Relaxed structures: F-43m BN(100) on I4/mmm Ba2ZrO4(001)

10 cells of BN(100) on 4 of Ba2ZrO4(001), with [02-1] along [010]; the film is strained by +3.6% and +3.6% in the plane and −1.8% along its normal. The learned potential PET-MAD placed the film on the substrate, for up to three pairs of terminations. DFT then relaxed up to 6 Å on each side of the interface, with the rest of the substrate held and the rest of the film rigid, and the same atoms of each slab alone.

The strained slab of F-43m BN(100) alone (80 B and 80 N atoms), relaxed in r2SCAN+rVV10:
160
Lattice="8.3632 0 0 0 8.3632 0 0 0 26.88" pbc="T T F"
B 6.242 0.178 6.849
B 2.904 6.872 6.849
B 1.23 1.853 6.856
B 4.572 3.53 6.856
B 7.92 5.202 6.852
N 5.026 0.587 7.218
N 2.447 1.45 7.228
N 0.014 2.26 7.224
N 5.788 3.125 7.227
N 3.358 3.938 7.221
N 0.774 4.796 7.221
N 6.704 5.611 7.218
N 4.122 6.468 7.215
N 1.688 7.281 7.217
N 7.459 8.14 7.217
B 2.062 0.182 8.11
B 7.919 1.016 8.105
B 5.406 1.853 8.107
B 2.902 2.697 8.108
B 0.389 3.53 8.108
B 6.25 4.37 8.105
B 3.737 5.206 8.105
B 1.232 6.039 8.105
B 7.081 6.876 8.108
B 4.575 7.707 8.105
N 0.801 0.583 9.013
N 6.671 1.457 9.009
N 4.147 2.255 9.011
N 1.65 3.128 9.01
N 7.492 3.928 9.013
N 4.998 4.801 9.007
N 2.476 5.597 9.012
N 8.345 6.473 9.008
N 5.82 7.27 9.013
N 3.327 8.147 9.009
B 6.245 0.182 9.897
B 3.737 1.019 9.896
B 1.228 1.855 9.898
B 7.082 2.691 9.898
B 4.573 3.529 9.897
B 2.064 4.362 9.897
B 7.919 5.202 9.898
B 5.409 6.035 9.898
B 2.901 6.873 9.896
B 0.391 7.708 9.897
N 4.991 0.6 10.785
N 2.482 1.437 10.785
N 8.337 2.273 10.785
N 5.828 3.109 10.785
N 3.319 3.946 10.785
N 0.81 4.782 10.785
N 6.664 5.618 10.785
N 4.155 6.455 10.785
N 1.646 7.291 10.785
N 7.5 8.127 10.785
B 2.064 0.182 11.671
B 7.918 1.019 11.671
B 5.41 1.855 11.671
B 2.901 2.691 11.671
B 0.392 3.527 11.671
B 6.246 4.364 11.671
B 3.737 5.2 11.671
B 1.228 6.037 11.671
B 7.082 6.873 11.671
B 4.573 7.709 11.671
N 0.81 0.6 12.558
N 6.664 1.437 12.558
N 4.155 2.273 12.558
N 1.646 3.109 12.558
N 7.5 3.946 12.558
N 4.991 4.782 12.558
N 2.482 5.618 12.558
N 8.337 6.455 12.558
N 5.828 7.291 12.558
N 3.319 8.127 12.558
B 6.246 0.182 13.445
B 3.737 1.019 13.445
B 1.228 1.855 13.445
B 7.082 2.691 13.445
B 4.573 3.527 13.445
B 2.064 4.364 13.445
B 7.918 5.2 13.445
B 5.41 6.037 13.445
B 2.901 6.873 13.445
B 0.392 7.709 13.445
N 4.991 0.6 14.332
N 2.482 1.437 14.332
N 8.337 2.273 14.332
N 5.828 3.109 14.332
N 3.319 3.946 14.332
N 0.81 4.782 14.332
N 6.664 5.618 14.332
N 4.155 6.455 14.332
N 1.646 7.291 14.332
N 7.5 8.127 14.332
B 2.064 0.182 15.219
B 7.918 1.019 15.219
B 5.41 1.855 15.219
B 2.901 2.691 15.219
B 0.392 3.527 15.219
B 6.246 4.364 15.219
B 3.737 5.2 15.219
B 1.228 6.037 15.219
B 7.082 6.873 15.219
B 4.573 7.709 15.219
N 0.81 0.6 16.106
N 6.664 1.437 16.106
N 4.155 2.273 16.106
N 1.646 3.109 16.106
N 7.5 3.946 16.106
N 4.991 4.782 16.106
N 2.482 5.618 16.106
N 8.337 6.455 16.106
N 5.828 7.291 16.106
N 3.319 8.127 16.106
B 6.247 0.183 16.978
B 3.737 1.019 16.98
B 1.229 1.856 16.978
B 7.083 2.692 16.98
B 4.574 3.529 16.978
B 2.065 4.364 16.98
B 7.92 5.201 16.978
B 5.41 6.037 16.98
B 2.902 6.874 16.978
B 0.392 7.71 16.98
N 5.011 0.595 17.87
N 2.465 1.443 17.87
N 8.356 2.267 17.87
N 5.81 3.116 17.87
N 3.338 3.94 17.87
N 0.792 4.788 17.87
N 6.683 5.612 17.87
N 4.137 6.461 17.87
N 1.665 7.285 17.87
N 7.482 8.134 17.87
B 2.065 0.183 18.767
B 7.92 1.02 18.766
B 5.41 1.856 18.767
B 2.902 2.693 18.766
B 0.392 3.528 18.767
B 6.247 4.366 18.766
B 3.737 5.201 18.767
B 1.23 6.038 18.766
B 7.083 6.874 18.767
B 4.575 7.711 18.766
N 0.798 0.567 19.651
N 6.676 1.474 19.651
N 4.144 2.239 19.651
N 1.659 3.147 19.651
N 7.489 3.912 19.651
N 5.004 4.819 19.651
N 2.471 5.585 19.651
N 8.349 6.492 19.651
N 5.816 7.257 19.651
N 3.331 8.165 19.651
B 3.736 1.021 20.002
B 7.081 2.693 20.002
B 2.063 4.366 20.002
B 5.409 6.039 20.002
B 0.391 7.711 20.002

The interface (80 B, 24 Ba, 80 N, 48 O and 12 Zr atoms), relaxed in r2SCAN+rVV10:
244
Lattice="8.3632 0 0 0 8.3632 0 0 0 48" pbc="T T F"
O 4.17 0.004 6.807
O 8.352 0.004 6.807
O 4.17 4.186 6.807
O 8.352 4.186 6.807
Ba 2.094 2.093 6.925
Ba 6.276 2.093 6.925
Ba 2.094 6.275 6.925
Ba 6.276 6.275 6.925
Zr 4.179 0.002 8.872
Zr 8.36 0.002 8.872
O 4.175 2.093 8.877
O 8.357 2.093 8.877
O 2.086 4.179 8.875
Zr 4.179 4.184 8.872
O 6.268 4.179 8.875
Zr 8.36 4.184 8.872
O 4.175 6.275 8.877
O 8.357 6.275 8.877
O 2.086 8.36 8.875
O 6.268 8.36 8.875
Ba 2.088 2.091 10.88
Ba 6.269 2.091 10.88
Ba 2.088 6.273 10.88
Ba 6.269 6.273 10.88
O 4.176 0.008 11.022
O 8.358 0.008 11.022
O 4.176 4.19 11.022
O 8.358 4.19 11.022
O 2.091 2.091 13.485
O 6.272 2.091 13.485
O 2.091 6.272 13.485
O 6.272 6.272 13.485
Ba 0 0 13.621
Ba 4.182 0 13.621
Ba 0 4.182 13.621
Ba 4.182 4.182 13.621
O 2.091 0 15.604
O 6.272 0 15.604
O 0 2.091 15.604
Zr 2.091 2.091 15.604
O 4.182 2.091 15.604
Zr 6.272 2.091 15.604
O 2.091 4.182 15.604
O 6.272 4.182 15.604
O 0 6.272 15.604
Zr 2.091 6.272 15.604
O 4.182 6.272 15.604
Zr 6.272 6.272 15.604
Ba 0 0 17.586
Ba 4.182 0 17.586
Ba 0 4.182 17.586
Ba 4.182 4.182 17.586
O 2.091 2.091 17.722
O 6.272 2.091 17.722
O 2.091 6.272 17.722
O 6.272 6.272 17.722
O 0.009 0.086 20.205
O 8.343 4.09 20.199
O 4.191 4.293 20.204
O 4.205 8.286 20.207
Ba 2.08 2.086 20.339
Ba 6.293 2.083 20.344
Ba 2.118 6.284 20.345
Ba 6.253 6.281 20.343
O 4.207 2.103 22.207
O 0.004 6.269 22.214
O 2.103 0.01 22.325
O 2.088 4.179 22.303
Zr 4.184 4.193 22.336
Zr 8.359 4.181 22.325
Zr 0.009 8.357 22.341
Zr 4.195 0.005 22.353
O 8.347 2.088 22.442
O 6.268 4.203 22.364
O 6.287 8.341 22.361
O 4.178 6.284 22.469
Ba 2.137 2.08 24.281
O 4.207 0.242 24.402
Ba 6.181 2.092 24.361
O 4.113 4.03 24.397
O 0.009 4.346 24.387
Ba 2.049 6.247 24.358
Ba 6.382 6.287 24.365
O 0.054 8.159 24.401
N 6.859 0.232 27.017
N 5.241 3.563 27.015
N 0.187 5.256 27.007
N 3.538 6.879 27.025
N 1.856 1.912 27.051
B 1.536 0.923 27.938
B 7.199 1.179 27.941
B 4.892 2.614 27.936
B 8.241 4.298 27.929
B 5.535 4.524 27.941
B 0.506 6.212 27.935
B 6.56 7.63 27.938
B 3.86 7.866 27.913
B 2.188 2.877 27.957
B 3.219 5.928 27.953
N 2.7 0.216 28.741
N 5.206 7.751 28.748
N 0.19 1.052 28.752
N 6.047 1.901 28.761
N 3.539 2.743 28.76
N 1.032 3.578 28.759
N 6.887 4.411 28.755
N 4.371 5.228 28.764
N 1.865 6.072 28.758
N 7.718 6.924 28.759
B 3.138 1.47 29.648
B 4.816 6.489 29.65
B 5.61 0.649 29.653
B 0.589 2.319 29.654
B 6.49 3.148 29.656
B 3.94 3.993 29.663
B 1.462 4.821 29.66
B 7.282 5.67 29.651
B 2.265 7.335 29.654
B 8.158 8.162 29.656
N 6.886 0.225 30.542
N 4.372 1.062 30.538
N 1.866 1.898 30.538
N 7.724 2.734 30.546
N 5.213 3.57 30.544
N 2.702 4.407 30.546
N 0.19 5.246 30.545
N 6.047 6.08 30.544
N 3.543 6.914 30.536
N 1.031 7.752 30.545
B 1.449 0.643 31.429
B 7.303 1.48 31.429
B 4.795 2.316 31.429
B 2.286 3.152 31.429
B 8.14 3.989 31.429
B 5.631 4.825 31.429
B 3.122 5.661 31.429
B 0.613 6.498 31.429
B 6.467 7.334 31.429
B 3.958 8.17 31.429
N 2.704 0.225 32.316
N 0.195 1.062 32.316
N 6.049 1.898 32.316
N 3.54 2.734 32.316
N 1.031 3.571 32.316
N 6.885 4.407 32.316
N 4.376 5.243 32.316
N 1.867 6.08 32.316
N 7.722 6.916 32.316
N 5.213 7.752 32.316
B 5.631 0.643 33.203
B 3.122 1.48 33.203
B 0.613 2.316 33.203
B 6.467 3.152 33.203
B 3.958 3.989 33.203
B 1.449 4.825 33.203
B 7.303 5.661 33.203
B 4.795 6.498 33.203
B 2.286 7.334 33.203
B 8.14 8.17 33.203
N 6.885 0.225 34.09
N 4.376 1.062 34.09
N 1.867 1.898 34.09
N 7.722 2.734 34.09
N 5.213 3.571 34.09
N 2.704 4.407 34.09
N 0.195 5.243 34.09
N 6.049 6.08 34.09
N 3.54 6.916 34.09
N 1.031 7.752 34.09
B 1.449 0.643 34.977
B 7.303 1.48 34.977
B 4.795 2.316 34.977
B 2.286 3.152 34.977
B 8.14 3.989 34.977
B 5.631 4.825 34.977
B 3.122 5.661 34.977
B 0.613 6.498 34.977
B 6.467 7.334 34.977
B 3.958 8.17 34.977
N 2.704 0.225 35.864
N 0.195 1.062 35.864
N 6.049 1.898 35.864
N 3.54 2.734 35.864
N 1.031 3.571 35.864
N 6.885 4.407 35.864
N 4.376 5.243 35.864
N 1.867 6.08 35.864
N 7.722 6.916 35.864
N 5.213 7.752 35.864
B 5.631 0.643 36.75
B 3.122 1.48 36.75
B 0.613 2.316 36.75
B 6.467 3.152 36.75
B 3.958 3.989 36.75
B 1.449 4.825 36.75
B 7.303 5.661 36.75
B 4.795 6.498 36.75
B 2.286 7.334 36.75
B 8.14 8.17 36.75
N 6.885 0.225 37.633
N 4.377 1.061 37.643
N 1.867 1.898 37.633
N 7.722 2.734 37.643
N 5.213 3.57 37.633
N 2.704 4.407 37.643
N 0.195 5.243 37.633
N 6.049 6.079 37.643
N 3.54 6.916 37.633
N 1.031 7.752 37.643
B 1.458 0.669 38.511
B 7.296 1.455 38.51
B 4.803 2.342 38.511
B 2.278 3.128 38.51
B 8.149 4.015 38.511
B 5.624 4.801 38.51
B 3.131 5.687 38.511
B 0.606 6.473 38.51
B 6.476 7.36 38.511
B 3.951 8.146 38.51
N 2.704 0.225 39.417
N 0.195 1.062 39.416
N 6.05 1.898 39.417
N 3.54 2.734 39.416
N 1.032 3.571 39.417
N 6.885 4.407 39.416
N 4.377 5.243 39.417
N 1.867 6.08 39.416
N 7.722 6.916 39.417
N 5.213 7.752 39.416
B 5.338 0.742 40.22
B 3.413 1.383 40.219
B 0.32 2.415 40.22
B 6.759 3.056 40.219
B 3.665 4.088 40.22
B 1.741 4.729 40.219
B 7.011 5.76 40.22
B 5.086 6.401 40.219
B 1.993 7.433 40.22
B 0.068 8.074 40.219
N 4.377 1.065 41.145
N 7.722 2.738 41.145
N 2.704 4.41 41.145
N 6.05 6.083 41.145
N 1.032 7.755 41.145

The strained slab of F-43m BN(100) alone (80 B and 80 N atoms), relaxed in r2SCAN+rVV10:
160
Lattice="8.3632 0 0 0 8.3632 0 0 0 28" pbc="T T F"
N 0.209 5.245 6.948
N 6.897 0.225 6.951
N 1.88 1.903 6.951
N 5.226 3.57 6.951
N 3.553 6.919 6.952
B 1.559 0.94 7.845
B 7.217 1.188 7.847
B 4.906 2.605 7.842
B 2.202 2.867 7.843
B 8.252 4.284 7.845
B 5.548 4.53 7.847
B 3.234 5.957 7.847
B 0.531 6.207 7.843
B 6.577 7.625 7.844
B 3.869 7.884 7.846
N 2.716 0.234 8.67
N 0.207 1.067 8.667
N 6.062 1.901 8.669
N 3.555 2.74 8.662
N 1.048 3.578 8.666
N 6.901 4.413 8.669
N 4.392 5.245 8.665
N 1.882 6.087 8.667
N 7.739 6.92 8.662
N 5.224 7.757 8.662
B 5.626 0.651 9.567
B 3.159 1.481 9.567
B 0.611 2.329 9.564
B 6.501 3.149 9.567
B 3.955 3.998 9.565
B 1.484 4.825 9.567
B 7.301 5.676 9.567
B 4.828 6.495 9.563
B 2.283 7.346 9.568
B 8.173 8.166 9.565
N 6.901 0.231 10.454
N 4.392 1.066 10.457
N 1.883 1.903 10.453
N 7.739 2.738 10.455
N 5.228 3.576 10.455
N 2.72 4.41 10.455
N 0.21 5.248 10.455
N 6.063 6.084 10.454
N 3.558 6.921 10.454
N 1.046 7.757 10.455
B 1.466 0.648 11.343
B 7.32 1.484 11.343
B 4.811 2.32 11.343
B 2.302 3.157 11.343
B 8.156 3.993 11.343
B 5.647 4.829 11.343
B 3.138 5.666 11.343
B 0.629 6.502 11.343
B 6.484 7.338 11.343
B 3.974 8.175 11.343
N 2.72 0.23 12.229
N 0.211 1.066 12.229
N 6.065 1.902 12.229
N 3.556 2.739 12.229
N 1.047 3.575 12.229
N 6.902 4.411 12.229
N 4.393 5.248 12.229
N 1.884 6.084 12.229
N 7.738 6.92 12.229
N 5.229 7.756 12.229
B 5.647 0.648 13.116
B 3.138 1.484 13.116
B 0.629 2.32 13.116
B 6.484 3.157 13.116
B 3.974 3.993 13.116
B 1.466 4.829 13.116
B 7.32 5.666 13.116
B 4.811 6.502 13.116
B 2.302 7.338 13.116
B 8.156 8.175 13.116
N 6.902 0.23 14.003
N 4.393 1.066 14.003
N 1.884 1.902 14.003
N 7.738 2.739 14.003
N 5.229 3.575 14.003
N 2.72 4.411 14.003
N 0.211 5.248 14.003
N 6.065 6.084 14.003
N 3.556 6.92 14.003
N 1.047 7.756 14.003
B 1.466 0.648 14.89
B 7.32 1.484 14.89
B 4.811 2.32 14.89
B 2.302 3.157 14.89
B 8.156 3.993 14.89
B 5.647 4.829 14.89
B 3.138 5.666 14.89
B 0.629 6.502 14.89
B 6.484 7.338 14.89
B 3.974 8.175 14.89
N 2.72 0.23 15.777
N 0.211 1.066 15.777
N 6.065 1.902 15.777
N 3.556 2.739 15.777
N 1.047 3.575 15.777
N 6.902 4.411 15.777
N 4.393 5.248 15.777
N 1.884 6.084 15.777
N 7.738 6.92 15.777
N 5.229 7.756 15.777
B 5.647 0.648 16.664
B 3.138 1.484 16.664
B 0.629 2.32 16.664
B 6.484 3.157 16.664
B 3.974 3.993 16.664
B 1.466 4.829 16.664
B 7.32 5.666 16.664
B 4.811 6.502 16.664
B 2.302 7.338 16.664
B 8.156 8.175 16.664
N 6.902 0.229 17.547
N 1.884 1.902 17.547
N 5.229 3.575 17.547
N 0.211 5.247 17.547
N 3.556 6.92 17.547
N 4.393 1.066 17.556
N 7.738 2.738 17.556
N 2.72 4.411 17.556
N 6.066 6.084 17.556
N 1.048 7.756 17.556
B 1.474 0.674 18.424
B 7.313 1.46 18.424
B 4.82 2.346 18.424
B 2.295 3.132 18.424
B 8.165 4.019 18.424
B 5.64 4.805 18.424
B 3.147 5.692 18.424
B 0.622 6.477 18.424
B 6.492 7.364 18.424
B 3.967 8.15 18.424
N 2.721 0.23 19.331
N 0.211 1.066 19.33
N 6.066 1.902 19.331
N 3.556 2.739 19.33
N 1.048 3.575 19.331
N 6.902 4.411 19.33
N 4.393 5.248 19.331
N 1.884 6.084 19.33
N 7.739 6.92 19.331
N 5.229 7.757 19.33
B 5.354 0.747 20.134
B 3.43 1.387 20.133
B 0.336 2.419 20.134
B 6.775 3.06 20.133
B 3.682 4.092 20.134
B 1.757 4.733 20.133
B 7.027 5.764 20.134
B 5.102 6.405 20.133
B 2.009 7.437 20.134
B 0.084 8.078 20.133
N 4.393 1.069 21.059
N 7.738 2.742 21.059
N 2.72 4.415 21.059
N 6.066 6.087 21.059
N 1.048 7.76 21.059
